Relaxed point defects in BaSrLiOsO6 (F-43m)

Each is one defect in a periodic cell, named by the atoms that it adds and removes. Nearby atoms may have rearranged, and its site needn't be the most stable one. Unless it was free, the lattice is the bulk crystal's, which may come from another functional.

One O vacancy (Ba6Li6O35Os6Sr6, net moment 8 μB), relaxed in r2SCAN:
59
Lattice="7.9709 -3.9856 -3.9856 -3.9854 -7.9712 -3.9856 -3.9854 7.9712 -3.9856" pbc="T T T"
O -0.111 -3.712 -10.062
Ba 1.996 -1.965 -9.907
Sr 2.096 -6.157 -9.775
Sr -2.086 -1.965 -9.821
O 0.081 -6.149 -8.033
O 2.083 -4.011 -7.963
O -2.112 -3.946 -7.97
Li 0.036 -3.928 -8.018
O -4.063 -2.097 -7.999
O -1.873 -0.014 -7.951
Os 0.045 0.022 -7.951
O 1.947 0.111 -7.987
O 0.019 1.898 -8.043
O 1.922 -8.148 -7.913
O 3.975 -5.922 -7.943
Li -3.788 -0.012 -7.94
O 0.112 -1.856 -7.835
Sr -1.855 -5.869 -6.204
O -0.069 -7.967 -6.058
O -4.024 -3.989 -6.084
O 3.99 -3.977 -6.118
O 0.01 0.09 -6.082
O -4.026 4.062 -6.095
Ba 1.987 -6.018 -5.974
Ba -1.988 -2.001 -5.999
Sr 1.996 -2.03 -5.967
Sr -1.979 1.979 -5.99
O 3.975 -8.081 -5.854
O -0.014 -4.088 -5.894
O -4.126 -0.086 -5.923
O 4.006 -0.076 -5.871
Ba 2.005 1.957 -5.91
O -0.015 3.914 -5.865
O -3.308 -6.427 -4.265
O 0.047 -2.149 -4.122
O -2.145 -0.014 -4.098
O 1.872 -4.072 -3.97
O -1.911 -3.957 -3.993
Os -0.023 -4.02 -4
Li 3.896 -4.024 -4.002
Os 7.804 -4.006 -3.98
Li -3.952 -3.927 -3.992
O 3.942 -1.953 -3.965
Os 3.99 -0.081 -3.979
Os -4.019 -0.019 -4.021
Li 0.005 -0.037 -3.967
O 2.092 -0.019 -3.985
O -3.989 1.877 -4.048
Li -3.969 3.853 -3.985
O -1.912 3.896 -4.02
Os -0.033 3.966 -3.991
O -0.069 -5.903 -3.941
O 6.012 -3.933 -3.936
O 0.048 2.065 -3.926
O -3.418 6.323 -3.73
Sr -2.109 -2.067 -2.129
Ba 1.959 -2.049 -2.051
Ba -2.012 1.95 -2.073
O -0.215 -0.325 -1.887
